Relaxed structures from a DFT study of one NO molecule in borophosphosilicate glass with three B and two P to 14 Si (modelled as Si28B6P4O75)

They can include metastable forms, forms that only their symmetry keeps from distorting, and reference structures, such as a clean host or a free molecule. Many lattices were held, and may come from another functional. Learned potentials proposed many of the starting structures, and made any amorphous part.

A cell of the film with one added NO (6 B, 1 N, 76 O, 4 P and 28 Si atoms, net moment 1 μB), relaxed in r2SCAN+rVV10:
115
Lattice="11.4951 -0.2187 0.25 -0.2227 11.9696 -0.2084 0.2532 -0.2089 11.893" pbc="T T T"
B 1.717 1.529 0.146
O 1.965 2.866 0.325
O 4.773 7.102 0.286
O 3.916 4.63 0.639
O 6.527 5.228 0.562
O 11.258 10.127 0.848
O 5.245 9.613 0.928
Si 5.055 5.71 1.048
O 1.058 0.798 1.096
O 4.553 1.398 1.119
O 8.61 3.66 1.151
Si 2.717 3.813 1.389
Si 0.613 11.332 1.579
O 9.696 6.447 1.869
O 2.022 10.689 2.038
O 1.718 4.828 2.117
B 4.422 2.039 2.341
N 10.342 7.334 2.261
O 6.366 11.603 2.301
Si 5.676 10.153 2.382
O 7.872 1.745 2.521
O 3.421 2.914 2.551
P 8.491 3.18 2.616
O 5.047 5.92 2.639
O 10.008 2.839 2.911
O 6.757 9.169 3.105
O 11.177 11.232 3.135
Si 6.688 0.988 3.341
O 5.322 1.829 3.332
O 4.355 10.356 3.262
O 7.797 4.059 3.542
Si 2.787 10.632 3.473
O 8.636 10.566 3.536
Si 1.48 5.41 3.598
O 1.94 6.958 3.612
B 7.978 9.364 3.708
O 0.569 2.391 3.927
Si 9.941 11.319 4.128
O 11.397 5.148 4.15
Si 5.158 6.317 4.198
P 10.625 2.287 4.283
O 2.776 0.107 4.387
O 2.242 9.415 4.385
O 9.833 0.958 4.548
O 4.303 7.68 4.463
O 8.542 8.384 4.474
O 6.669 6.569 4.63
Si 2.708 7.899 4.672
O 2.261 4.623 4.774
O 7.078 0.819 4.916
O 4.572 5.134 5.121
O 9.154 5.879 5.154
O 10.033 3.284 5.343
Si 8.052 7.036 5.256
Si 10.397 4.913 5.376
B 3.418 4.521 5.5
O 10.266 10.685 5.572
B 2.745 0.384 5.727
O 2.187 1.521 6.227
O 2.322 7.462 6.176
P 6.301 0.838 6.285
O 5.085 1.627 6.318
O 5.837 11.277 6.324
O 2.956 11.36 6.367
O 3.406 3.848 6.682
O 11.072 5.223 6.798
O 7.897 7.398 6.822
O 8.056 10.172 7.037
Si 9.586 10.72 7.034
O 7.388 1.262 7.32
Si 2.4 2.73 7.273
Si 6.497 10.324 7.467
O 0.954 3.416 7.569
O 5.604 8.998 7.593
O 9.81 0.314 7.703
B 2.595 11.359 7.674
Si 0.375 4.891 7.85
Si 2.164 7.353 7.775
O 10.447 9.778 8.01
O 1.29 11.105 7.993
O 1.57 5.916 8.19
O 1.111 8.488 8.227
Si 8.702 1.327 8.3
Si 7.758 6.837 8.319
O 9.152 2.853 8.375
O 8.402 5.367 8.37
O 3.603 7.542 8.482
Si 0.386 9.885 8.486
O 2.943 2.211 8.71
O 6.185 6.762 8.749
O 3.485 11.68 8.655
Si 5.111 7.987 8.78
O 6.409 11.039 8.897
Si 9.218 4.25 9.192
O 10.782 4.638 9.311
O 8.532 7.869 9.319
Si 3.452 1.072 9.719
O 8.372 0.819 9.806
O 0.112 10.055 10.081
Si 7.346 11.478 10.125
O 5.207 8.681 10.253
O 4.846 1.505 10.396
O 8.331 10.26 10.515
O 8.517 4.133 10.629
Si 8.538 8.662 10.729
O 2.36 0.723 10.875
O 0.882 7.993 11.41
O 9.942 8.46 11.518
O 6.633 -0.065 11.567
P 11.455 8.892 11.573
Si 5.749 1.286 11.706
O 7.368 8.049 11.651
Si 5.753 8.251 11.724
O 6.756 2.523 11.817
Si 7.694 3.806 11.951

A cell of the film with one added NO (6 B, 1 N, 76 O, 4 P and 28 Si atoms, net moment 1 μB), relaxed in r2SCAN+rVV10:
115
Lattice="11.4951 -0.2187 0.25 -0.2227 11.9696 -0.2084 0.2532 -0.2089 11.893" pbc="T T T"
B 1.712 1.525 0.147
O 1.962 2.859 0.336
O 4.777 7.096 0.286
O 3.917 4.625 0.642
O 6.53 5.221 0.576
O 5.243 9.607 0.934
O 11.273 10.095 0.854
O 1.047 0.787 1.089
O 4.556 1.4 1.121
O 8.613 3.638 1.138
Si 5.056 5.705 1.052
Si 2.719 3.809 1.395
Si 0.615 11.321 1.576
N 9.708 6.423 1.846
O 2.028 10.692 2.039
O 1.721 4.827 2.122
B 4.427 2.038 2.344
O 10.329 7.318 2.258
O 6.366 11.602 2.3
Si 5.675 10.152 2.385
O 7.882 1.737 2.528
O 3.425 2.911 2.557
P 8.496 3.175 2.608
O 5.042 5.919 2.643
O 10.015 2.841 2.906
O 6.756 9.17 3.111
O 11.176 11.223 3.13
Si 6.693 0.985 3.343
O 5.33 1.831 3.332
O 4.356 10.36 3.267
O 7.799 4.062 3.525
Si 2.789 10.637 3.476
O 8.634 10.569 3.537
Si 1.482 5.413 3.601
O 1.939 6.962 3.612
B 7.976 9.368 3.714
O 0.575 2.396 3.924
O 11.399 5.156 4.15
Si 9.942 11.32 4.127
Si 5.157 6.32 4.201
P 10.631 2.29 4.279
O 2.774 0.112 4.388
O 2.241 9.418 4.386
O 9.84 0.96 4.544
O 4.303 7.683 4.465
O 8.541 8.39 4.482
O 6.67 6.572 4.626
Si 2.707 7.903 4.673
O 2.263 4.629 4.778
O 7.08 0.814 4.919
O 4.574 5.139 5.128
O 9.151 5.879 5.154
O 10.036 3.287 5.338
Si 8.052 7.039 5.258
Si 10.397 4.917 5.374
B 3.42 4.525 5.506
O 10.267 10.687 5.57
B 2.741 0.389 5.728
O 2.186 1.527 6.228
O 2.322 7.465 6.177
P 6.299 0.837 6.286
O 5.084 1.629 6.315
O 5.831 11.277 6.329
O 2.949 11.363 6.367
O 3.406 3.852 6.687
O 11.071 5.226 6.795
O 7.894 7.4 6.823
O 8.053 10.175 7.034
Si 9.584 10.723 7.032
O 7.384 1.262 7.324
Si 2.399 2.735 7.276
Si 6.495 10.324 7.469
O 0.954 3.422 7.572
O 5.603 8.998 7.596
O 9.807 0.317 7.7
B 2.588 11.364 7.674
Si 0.372 4.897 7.85
Si 2.161 7.36 7.776
O 10.443 9.781 8.009
O 1.282 11.12 7.994
O 1.564 5.926 8.192
O 1.114 8.502 8.223
Si 8.699 1.327 8.301
Si 7.756 6.836 8.32
O 9.149 2.853 8.378
O 8.398 5.366 8.364
O 3.601 7.546 8.485
Si 0.382 9.895 8.486
O 2.941 2.213 8.712
O 3.481 11.681 8.654
O 6.183 6.762 8.75
Si 5.109 7.987 8.783
O 6.41 11.036 8.9
Si 9.214 4.252 9.19
O 10.778 4.642 9.309
O 8.531 7.865 9.322
Si 3.45 1.072 9.719
O 8.375 0.815 9.808
O 0.104 10.066 10.081
Si 7.349 11.475 10.128
O 5.208 8.679 10.258
O 4.844 1.5 10.397
O 8.332 10.256 10.519
O 8.513 4.142 10.627
Si 8.541 8.658 10.732
O 2.357 0.723 10.874
O 0.893 7.985 11.361
O 9.947 8.454 11.518
O 6.634 -0.066 11.569
P 11.462 8.882 11.56
Si 5.749 1.284 11.705
O 7.37 8.047 11.656
Si 5.754 8.247 11.727
O 6.753 2.524 11.807
Si 7.694 3.803 11.949

A cell of the film with one added NO (6 B, 1 N, 76 O, 4 P and 28 Si atoms, net moment 1 μB), relaxed in r2SCAN+rVV10:
115
Lattice="11.4951 -0.2187 0.25 -0.2227 11.9696 -0.2084 0.2532 -0.2089 11.893" pbc="T T T"
B 1.706 1.522 0.142
O 1.964 2.854 0.332
O 4.761 7.106 0.279
O 6.517 5.235 0.558
O 3.906 4.632 0.655
O 5.239 9.613 0.934
O 11.279 10.084 0.855
Si 5.046 5.716 1.045
O 1.042 0.784 1.084
O 4.561 1.396 1.129
O 8.59 3.68 1.154
Si 2.71 3.807 1.397
Si 0.616 11.318 1.573
O 2.031 10.694 2.037
O 1.706 4.818 2.123
O 6.367 11.599 2.309
B 4.418 2.033 2.351
Si 5.673 10.151 2.389
O 7.852 1.751 2.512
O 3.415 2.906 2.558
P 8.473 3.185 2.614
O 5.058 5.94 2.636
O 9.992 2.842 2.899
O 6.751 9.163 3.11
O 11.175 11.218 3.126
Si 6.682 0.986 3.346
O 5.31 1.818 3.348
O 4.354 10.359 3.272
Si 2.786 10.635 3.477
O 8.635 10.555 3.53
O 7.784 4.056 3.551
Si 1.463 5.413 3.596
O 1.939 6.957 3.608
B 7.976 9.353 3.705
O 0.565 2.389 3.893
O 11.377 5.175 4.139
Si 9.938 11.315 4.118
Si 5.151 6.322 4.199
P 10.622 2.285 4.263
O 2.767 0.107 4.391
O 2.234 9.415 4.383
O 9.83 0.956 4.527
O 4.298 7.686 4.466
O 8.545 8.368 4.46
O 6.655 6.568 4.661
Si 2.703 7.9 4.672
O 2.23 4.624 4.782
O 7.081 0.821 4.92
O 4.546 5.134 5.103
O 9.135 5.859 5.179
O 10.042 3.278 5.332
Si 8.052 7.034 5.261
Si 10.393 4.91 5.375
B 3.397 4.522 5.495
O 10.266 10.693 5.565
B 2.731 0.385 5.731
O 2.177 1.525 6.227
O 2.314 7.464 6.175
P 6.305 0.849 6.291
O 5.092 1.645 6.325
O 5.827 11.292 6.337
O 2.941 11.362 6.372
O 3.397 3.849 6.677
O 11.083 5.207 6.792
O 7.916 7.424 6.824
O 8.052 10.189 7.025
Si 9.586 10.729 7.028
O 7.399 1.261 7.322
Si 2.402 2.728 7.279
Si 6.498 10.337 7.471
O 0.961 3.412 7.598
O 5.601 9.014 7.592
O 9.818 0.32 7.706
B 2.582 11.353 7.679
Si 2.164 7.357 7.775
Si 0.378 4.891 7.856
O 10.443 9.773 7.994
O 1.275 11.115 8.002
O 1.57 5.922 8.191
O 1.119 8.499 8.228
Si 8.71 1.335 8.303
Si 7.78 6.861 8.32
O 9.16 2.861 8.374
O 8.412 5.387 8.369
O 3.61 7.542 8.473
Si 0.374 9.886 8.486
O 5.977 3.665 8.622
O 2.969 2.197 8.703
O 6.204 6.791 8.747
O 3.478 11.656 8.662
Si 5.112 8.002 8.779
O 6.426 11.036 8.91
Si 9.217 4.259 9.191
O 10.781 4.648 9.313
O 8.552 7.883 9.329
N 5.314 4.24 9.389
Si 3.449 1.051 9.721
O 8.385 0.823 9.811
O 0.071 10.051 10.077
Si 7.366 11.48 10.135
O 5.198 8.692 10.254
O 4.841 1.472 10.408
O 8.351 10.264 10.534
O 8.516 4.143 10.628
Si 8.547 8.664 10.746
O 2.344 0.72 10.867
O 0.899 7.981 11.349
O 6.652 -0.064 11.578
O 7.36 8.054 11.648
O 9.941 8.436 11.553
P 11.458 8.869 11.562
Si 5.754 1.278 11.714
Si 5.744 8.255 11.723
O 6.75 2.525 11.806
Si 7.68 3.814 11.941

A cell of the film with one added NO (6 B, 1 N, 76 O, 4 P and 28 Si atoms, net moment 1 μB), relaxed in r2SCAN+rVV10:
115
Lattice="11.4951 -0.2187 0.25 -0.2227 11.9696 -0.2084 0.2532 -0.2089 11.893" pbc="T T T"
B 1.706 1.521 0.137
O 1.96 2.854 0.326
O 4.754 7.115 0.283
O 6.504 5.24 0.523
O 3.899 4.639 0.644
O 5.242 9.618 0.937
O 11.282 10.079 0.856
Si 5.042 5.72 1.037
O 1.039 0.782 1.076
O 4.567 1.402 1.124
O 8.576 3.702 1.175
Si 2.707 3.809 1.389
Si 0.614 11.319 1.571
O 2.03 10.698 2.035
O 1.703 4.819 2.118
B 4.415 2.034 2.347
O 6.369 11.6 2.317
Si 5.673 10.152 2.393
O 7.837 1.759 2.512
O 3.414 2.91 2.548
P 8.459 3.19 2.629
O 5.072 5.927 2.629
O 9.979 2.845 2.908
O 6.749 9.163 3.115
O 11.171 11.221 3.122
O 4.353 10.363 3.272
Si 6.673 0.989 3.351
O 5.295 1.811 3.353
Si 2.784 10.634 3.475
O 8.634 10.553 3.535
O 7.771 4.05 3.576
Si 1.459 5.41 3.593
O 1.931 6.954 3.608
B 7.975 9.352 3.71
O 0.559 2.387 3.888
O 11.373 5.168 4.135
Si 9.938 11.315 4.119
Si 5.153 6.316 4.193
P 10.616 2.285 4.266
O 2.76 0.105 4.392
O 4.296 7.681 4.447
O 2.234 9.412 4.377
O 9.826 0.955 4.531
O 8.543 8.368 4.467
O 6.653 6.568 4.664
Si 2.703 7.897 4.665
O 2.227 4.62 4.777
O 7.074 0.834 4.924
O 4.543 5.13 5.096
O 9.135 5.858 5.178
O 10.044 3.277 5.34
Si 8.05 7.031 5.264
Si 10.393 4.909 5.376
B 3.394 4.518 5.489
O 10.271 10.694 5.564
B 2.723 0.379 5.732
O 2.174 1.521 6.229
O 2.326 7.464 6.172
P 6.314 0.856 6.303
O 5.832 11.298 6.339
O 5.105 1.657 6.361
O 2.931 11.354 6.371
O 3.395 3.845 6.672
O 11.087 5.214 6.789
O 7.919 7.417 6.829
O 8.058 10.189 7.025
Si 9.593 10.726 7.028
O 7.422 1.255 7.322
Si 2.399 2.726 7.278
Si 6.504 10.341 7.472
O 0.96 3.414 7.596
O 5.604 9.02 7.593
O 9.833 0.315 7.714
B 2.58 11.351 7.68
Si 2.174 7.358 7.772
Si 0.383 4.896 7.852
O 10.449 9.764 7.989
O 1.275 11.115 8.014
O 1.58 5.922 8.185
O 1.129 8.499 8.226
Si 8.726 1.332 8.311
Si 7.783 6.859 8.327
O 9.18 2.858 8.382
O 8.402 5.377 8.381
O 3.618 7.543 8.473
Si 0.376 9.881 8.487
N 5.982 3.735 8.605
O 2.967 2.197 8.703
O 3.483 11.658 8.655
O 6.212 6.804 8.761
Si 5.117 8.009 8.782
O 6.435 11.04 8.911
Si 9.227 4.257 9.196
O 5.197 4.2 9.329
O 10.787 4.661 9.309
O 8.568 7.875 9.333
Si 3.455 1.05 9.718
O 8.4 0.819 9.817
O 0.065 10.039 10.078
Si 7.375 11.479 10.138
O 5.194 8.702 10.257
O 4.849 1.463 10.402
O 8.356 10.258 10.535
O 8.539 4.138 10.639
Si 8.55 8.658 10.749
O 2.351 0.718 10.865
O 0.897 7.973 11.351
O 6.661 -0.064 11.581
O 7.356 8.051 11.645
O 9.939 8.43 11.564
P 11.457 8.861 11.566
Si 5.762 1.278 11.709
Si 5.742 8.262 11.724
O 6.758 2.526 11.8
Si 7.683 3.817 11.941

A cell of the film with one added NO (6 B, 1 N, 76 O, 4 P and 28 Si atoms, net moment 1 μB), relaxed in r2SCAN+rVV10:
115
Lattice="11.4951 -0.2187 0.25 -0.2227 11.9696 -0.2084 0.2532 -0.2089 11.893" pbc="T T T"
B 1.709 1.517 0.15
O 11.293 4.924 0.234
O 4.752 7.098 0.27
O 1.955 2.846 0.367
O 6.515 5.234 0.539
O 3.914 4.617 0.64
N 10.765 5.797 0.796
O 5.232 9.599 0.946
O 11.297 10.04 0.875
Si 5.045 5.71 1.036
O 1.026 0.76 1.065
O 4.564 1.406 1.121
O 8.59 3.694 1.186
Si 2.723 3.803 1.408
Si 0.619 11.303 1.575
O 2.044 10.705 2.042
O 1.748 4.833 2.144
B 4.434 2.034 2.349
O 6.381 11.59 2.295
Si 5.678 10.146 2.393
O 7.877 1.732 2.511
O 3.438 2.911 2.569
P 8.478 3.171 2.636
O 5.055 5.932 2.626
O 10.003 2.844 2.91
O 6.754 9.162 3.119
O 11.18 11.207 3.128
Si 6.699 0.972 3.34
O 5.332 1.81 3.337
O 4.366 10.376 3.28
O 8.638 10.555 3.539
Si 2.796 10.65 3.483
O 7.779 4.017 3.588
Si 1.466 5.427 3.607
O 1.921 6.976 3.624
B 7.978 9.353 3.716
O 0.58 2.388 3.895
O 11.374 5.167 4.122
Si 9.946 11.31 4.124
Si 5.149 6.324 4.187
P 10.638 2.283 4.271
O 2.776 0.122 4.398
O 4.297 7.69 4.448
O 2.243 9.431 4.386
O 9.848 0.953 4.536
O 8.543 8.373 4.481
O 6.655 6.568 4.639
Si 2.705 7.915 4.674
O 2.221 4.646 4.806
O 7.09 0.806 4.916
O 4.545 5.141 5.096
O 9.131 5.856 5.163
O 10.06 3.278 5.341
Si 8.045 7.028 5.261
Si 10.394 4.914 5.363
B 3.398 4.535 5.502
O 10.271 10.683 5.57
B 2.737 0.395 5.738
O 2.186 1.535 6.239
O 2.333 7.486 6.183
P 6.302 0.836 6.281
O 5.086 1.627 6.304
O 5.831 11.277 6.326
O 2.928 11.362 6.377
O 3.409 3.86 6.683
O 11.085 5.238 6.774
O 7.894 7.394 6.828
O 8.055 10.175 7.031
Si 9.585 10.726 7.029
O 7.383 1.262 7.323
Si 2.402 2.747 7.281
Si 6.497 10.324 7.466
O 0.956 3.434 7.573
O 5.602 9 7.593
O 9.807 0.322 7.69
B 2.586 11.378 7.69
Si 0.373 4.911 7.836
Si 2.162 7.376 7.78
O 10.446 9.792 8.013
O 1.284 11.14 8.036
O 1.561 5.941 8.187
O 1.118 8.521 8.226
Si 8.699 1.326 8.3
Si 7.751 6.835 8.326
O 9.147 2.852 8.383
O 8.376 5.358 8.378
O 3.598 7.555 8.496
Si 0.379 9.908 8.499
O 2.949 2.235 8.718
O 3.495 11.705 8.652
O 6.178 6.771 8.76
Si 5.107 7.997 8.787
O 6.412 11.034 8.898
Si 9.214 4.252 9.193
O 10.771 4.662 9.284
O 8.533 7.859 9.329
Si 3.463 1.092 9.722
O 8.381 0.806 9.805
O 0.08 10.062 10.094
Si 7.35 11.47 10.127
O 5.204 8.697 10.259
O 4.857 1.522 10.399
O 8.328 10.248 10.525
O 8.542 4.132 10.644
Si 8.533 8.65 10.741
O 2.372 0.734 10.875
O 0.873 7.952 11.313
O 9.932 8.445 11.544
O 6.633 -0.067 11.565
P 11.45 8.858 11.559
Si 5.76 1.291 11.707
O 7.355 8.042 11.658
Si 5.741 8.249 11.728
O 6.778 2.519 11.82
Si 7.697 3.815 11.955

A cell of the film with one added NO (6 B, 1 N, 76 O, 4 P and 28 Si atoms, net moment 1 μB), relaxed in r2SCAN+rVV10:
115
Lattice="11.4951 -0.2187 0.25 -0.2227 11.9696 -0.2084 0.2532 -0.2089 11.893" pbc="T T T"
B 1.707 1.511 0.143
N 11.234 4.998 0.31
O 4.764 7.101 0.279
O 1.956 2.841 0.358
O 3.904 4.626 0.638
O 6.511 5.226 0.559
O 10.612 5.797 0.884
O 5.25 9.602 0.944
O 11.296 10.033 0.856
Si 5.041 5.71 1.044
O 1.022 0.757 1.059
O 4.582 1.409 1.121
O 8.581 3.663 1.171
Si 2.719 3.8 1.401
Si 0.614 11.296 1.561
O 2.036 10.696 2.035
O 1.729 4.816 2.14
B 4.439 2.035 2.348
O 6.376 11.59 2.316
Si 5.675 10.145 2.398
O 7.871 1.73 2.529
O 3.44 2.911 2.56
P 8.475 3.17 2.629
O 5.04 5.926 2.635
O 10.001 2.846 2.905
O 6.747 9.157 3.127
O 11.169 11.201 3.109
O 5.325 1.81 3.348
O 4.355 10.37 3.274
Si 6.693 0.973 3.358
Si 2.786 10.645 3.478
O 8.632 10.551 3.534
O 7.781 4.032 3.571
Si 1.473 5.414 3.61
O 1.941 6.96 3.621
B 7.976 9.348 3.715
O 0.578 2.385 3.886
O 11.382 5.17 4.133
Si 9.941 11.309 4.111
Si 5.15 6.325 4.194
P 10.635 2.281 4.263
O 2.761 0.118 4.389
O 2.237 9.422 4.382
O 9.844 0.951 4.524
O 4.304 7.695 4.455
O 8.548 8.367 4.472
O 6.66 6.563 4.634
Si 2.71 7.91 4.674
O 2.23 4.628 4.803
O 7.085 0.813 4.936
O 4.546 5.147 5.111
O 9.135 5.852 5.168
O 10.06 3.274 5.337
Si 8.048 7.024 5.256
Si 10.397 4.909 5.369
B 3.402 4.534 5.511
O 10.274 10.687 5.557
B 2.725 0.401 5.728
O 2.184 1.546 6.227
O 2.334 7.478 6.181
P 6.3 0.85 6.302
O 5.089 1.649 6.323
O 5.818 11.295 6.353
O 2.924 11.371 6.368
O 3.408 3.866 6.696
O 11.084 5.225 6.783
O 7.894 7.397 6.822
O 8.051 10.185 7.01
Si 9.582 10.732 7.013
O 7.383 1.273 7.344
Si 2.404 2.745 7.286
Si 6.5 10.33 7.472
O 0.964 3.437 7.596
O 5.606 9.005 7.596
O 9.809 0.327 7.677
B 2.577 11.379 7.678
Si 0.377 4.915 7.85
Si 2.163 7.386 7.781
O 10.439 9.792 7.993
O 1.268 11.161 8.015
O 1.557 5.956 8.195
O 1.125 8.543 8.211
Si 8.71 1.327 8.308
Si 7.751 6.835 8.319
O 9.158 2.854 8.4
O 8.382 5.359 8.368
O 3.6 7.565 8.495
Si 0.372 9.923 8.483
O 3.487 11.679 8.648
O 2.957 2.214 8.714
O 6.178 6.768 8.75
Si 5.111 7.999 8.787
O 6.438 11.023 8.913
Si 9.216 4.261 9.198
O 10.774 4.674 9.301
O 8.53 7.859 9.323
Si 3.464 1.069 9.718
O 8.409 0.796 9.813
O 0.06 10.082 10.074
Si 7.377 11.462 10.14
O 5.22 8.691 10.261
O 4.862 1.486 10.394
O 8.354 10.241 10.542
O 8.537 4.164 10.647
Si 8.551 8.638 10.741
O 2.371 0.723 10.872
O 0.932 7.989 11.257
O 9.961 8.406 11.52
P 11.472 8.861 11.529
O 6.66 -0.067 11.576
Si 5.77 1.281 11.702
O 7.373 8.034 11.661
Si 5.758 8.247 11.73
O 6.771 2.525 11.782
Si 7.691 3.815 11.95

A cell of the film with one added NO (6 B, 1 N, 76 O, 4 P and 28 Si atoms, net moment 1 μB), relaxed in r2SCAN+rVV10:
115
Lattice="11.4951 -0.2187 0.25 -0.2227 11.9696 -0.2084 0.2532 -0.2089 11.893" pbc="T T T"
B 1.743 1.53 0.15
N 9.835 0.849 0.268
O 1.963 2.872 0.332
O 4.763 7.113 0.263
O 6.515 5.238 0.51
O 3.912 4.642 0.64
O 5.222 9.612 0.941
O 11.306 10.101 0.852
Si 5.054 5.724 1.027
O 1.135 0.776 1.114
O 4.53 1.389 1.111
O 8.595 3.715 1.181
Si 2.717 3.821 1.392
Si 0.651 11.314 1.586
O 1.718 4.838 2.119
O 2.047 10.658 2.059
B 4.416 2.035 2.332
O 6.382 11.603 2.272
Si 5.684 10.157 2.384
O 7.873 1.759 2.511
O 3.429 2.923 2.55
P 8.479 3.196 2.635
O 5.088 5.946 2.617
O 10.002 2.861 2.907
O 6.766 9.172 3.102
O 11.196 11.227 3.128
Si 6.692 0.984 3.319
O 5.325 1.821 3.313
O 4.382 10.377 3.29
Si 2.809 10.633 3.495
O 8.652 10.561 3.521
O 7.783 4.048 3.583
Si 1.471 5.426 3.595
O 1.941 6.971 3.613
B 7.988 9.363 3.706
O 0.579 2.4 3.892
O 11.386 5.181 4.139
Si 9.953 11.324 4.112
Si 5.168 6.318 4.184
P 10.636 2.296 4.268
O 2.779 0.111 4.395
O 2.266 9.418 4.411
O 9.844 0.965 4.526
O 4.31 7.676 4.459
O 8.544 8.387 4.482
O 6.668 6.572 4.652
Si 2.718 7.897 4.681
O 2.241 4.634 4.777
O 7.078 0.802 4.894
O 4.565 5.118 5.073
O 9.145 5.873 5.167
O 10.059 3.288 5.339
Si 8.056 7.041 5.268
Si 10.401 4.923 5.375
B 3.412 4.523 5.48
O 10.269 10.701 5.561
B 2.741 0.389 5.735
O 2.188 1.529 6.232
O 2.334 7.45 6.183
P 6.293 0.827 6.258
O 5.072 1.61 6.281
O 5.833 11.267 6.307
O 2.932 11.358 6.376
O 3.414 3.856 6.665
O 11.076 5.235 6.796
O 7.912 7.403 6.837
O 8.056 10.171 7.022
Si 9.585 10.726 7.021
O 7.375 1.264 7.291
Si 2.407 2.746 7.269
Si 6.496 10.317 7.451
O 0.962 3.432 7.562
O 5.601 8.992 7.578
O 9.797 0.317 7.701
B 2.594 11.381 7.689
Si 2.168 7.363 7.782
Si 0.374 4.901 7.852
O 10.459 9.788 7.987
O 1.293 11.143 8.04
O 1.556 5.937 8.206
O 1.136 8.523 8.22
Si 8.682 1.333 8.278
O 9.139 2.857 8.347
Si 7.771 6.847 8.336
O 8.399 5.372 8.395
O 3.609 7.537 8.49
Si 0.386 9.906 8.487
O 3.505 11.716 8.646
O 2.955 2.243 8.708
O 6.199 6.781 8.769
Si 5.114 7.996 8.782
O 6.405 11.023 8.884
Si 9.216 4.237 9.19
O 10.779 4.626 9.309
O 8.554 7.873 9.338
Si 3.467 1.103 9.715
O 8.326 0.835 9.78
O 0.065 10.066 10.076
Si 7.334 11.48 10.112
O 5.2 8.707 10.249
O 4.859 1.543 10.394
O 8.339 10.275 10.501
O 8.525 4.081 10.628
Si 8.542 8.678 10.742
O 2.38 0.738 10.869
O 0.88 7.984 11.337
O 10.744 1.308 11.469
O 6.609 -0.078 11.551
O 9.932 8.476 11.564
P 11.455 8.885 11.562
Si 5.744 1.282 11.71
O 7.357 8.078 11.653
Si 5.74 8.269 11.719
O 6.769 2.502 11.87
Si 7.688 3.802 11.952

A cell of the film with one added NO (6 B, 1 N, 76 O, 4 P and 28 Si atoms, net moment 1 μB), relaxed in r2SCAN+rVV10:
115
Lattice="11.4951 -0.2187 0.25 -0.2227 11.9696 -0.2084 0.2532 -0.2089 11.893" pbc="T T T"
B 1.735 1.531 0.147
O 9.888 0.925 0.213
O 1.962 2.871 0.334
O 4.76 7.109 0.262
O 6.516 5.238 0.512
O 3.914 4.638 0.642
O 5.219 9.609 0.942
O 11.302 10.099 0.857
Si 5.054 5.722 1.028
O 1.128 0.774 1.112
O 4.531 1.391 1.112
O 8.6 3.716 1.182
Si 2.717 3.819 1.394
Si 0.649 11.313 1.587
O 1.719 4.837 2.12
O 2.047 10.66 2.06
B 4.418 2.036 2.334
O 6.38 11.601 2.27
Si 5.682 10.155 2.383
O 7.881 1.751 2.507
O 3.428 2.921 2.554
P 8.483 3.19 2.634
O 5.087 5.946 2.617
O 10.007 2.857 2.908
O 6.766 9.172 3.101
O 11.195 11.228 3.129
Si 6.695 0.983 3.317
O 5.331 1.825 3.312
O 4.381 10.376 3.29
Si 2.809 10.632 3.496
O 8.651 10.561 3.521
O 7.785 4.037 3.584
Si 1.47 5.425 3.595
O 1.939 6.971 3.614
B 7.985 9.363 3.707
O 0.581 2.397 3.9
O 11.384 5.18 4.138
Si 9.952 11.323 4.114
Si 5.167 6.316 4.185
P 10.638 2.294 4.271
O 2.781 0.109 4.399
O 2.264 9.417 4.41
O 9.845 0.964 4.53
O 4.308 7.674 4.461
O 8.541 8.387 4.483
O 6.666 6.57 4.653
Si 2.716 7.896 4.682
O 2.238 4.634 4.778
O 7.08 0.8 4.891
O 4.563 5.115 5.072
O 9.143 5.872 5.166
O 10.058 3.288 5.34
Si 8.054 7.04 5.268
Si 10.399 4.923 5.374
B 3.41 4.52 5.479
O 10.268 10.698 5.563
B 2.743 0.382 5.74
O 2.189 1.52 6.243
O 2.33 7.45 6.183
P 6.293 0.822 6.255
O 5.071 1.603 6.278
O 5.836 11.262 6.302
O 2.93 11.346 6.378
O 3.413 3.851 6.663
O 11.075 5.236 6.795
O 7.911 7.402 6.837
O 8.057 10.17 7.027
Si 9.585 10.726 7.024
O 7.374 1.259 7.29
Si 2.405 2.744 7.271
Si 6.496 10.314 7.45
O 0.958 3.43 7.556
O 5.601 8.989 7.578
O 9.797 0.317 7.701
B 2.597 11.38 7.692
Si 0.372 4.899 7.849
Si 2.165 7.36 7.783
O 10.462 9.79 7.99
O 1.3 11.138 8.052
O 1.557 5.932 8.205
O 1.131 8.517 8.224
Si 8.68 1.331 8.278
O 9.133 2.857 8.347
Si 7.77 6.846 8.337
O 8.399 5.372 8.397
O 3.607 7.536 8.489
Si 0.387 9.903 8.492
O 3.51 11.729 8.642
O 2.951 2.253 8.715
O 6.197 6.779 8.769
Si 5.112 7.994 8.782
O 6.399 11.022 8.882
Si 9.215 4.236 9.191
O 10.778 4.624 9.307
O 8.551 7.874 9.338
Si 3.467 1.111 9.717
O 8.324 0.83 9.78
O 0.063 10.063 10.08
Si 7.328 11.477 10.11
O 5.198 8.705 10.249
O 4.859 1.552 10.396
O 8.332 10.274 10.505
O 8.526 4.082 10.63
Si 8.538 8.678 10.743
O 2.381 0.737 10.87
O 0.874 7.981 11.342
N 10.788 1.399 11.421
O 6.606 -0.076 11.549
O 9.926 8.476 11.568
P 11.45 8.883 11.567
Si 5.744 1.286 11.711
O 7.354 8.074 11.653
Si 5.737 8.266 11.719
O 6.772 2.502 11.873
Si 7.691 3.802 11.955
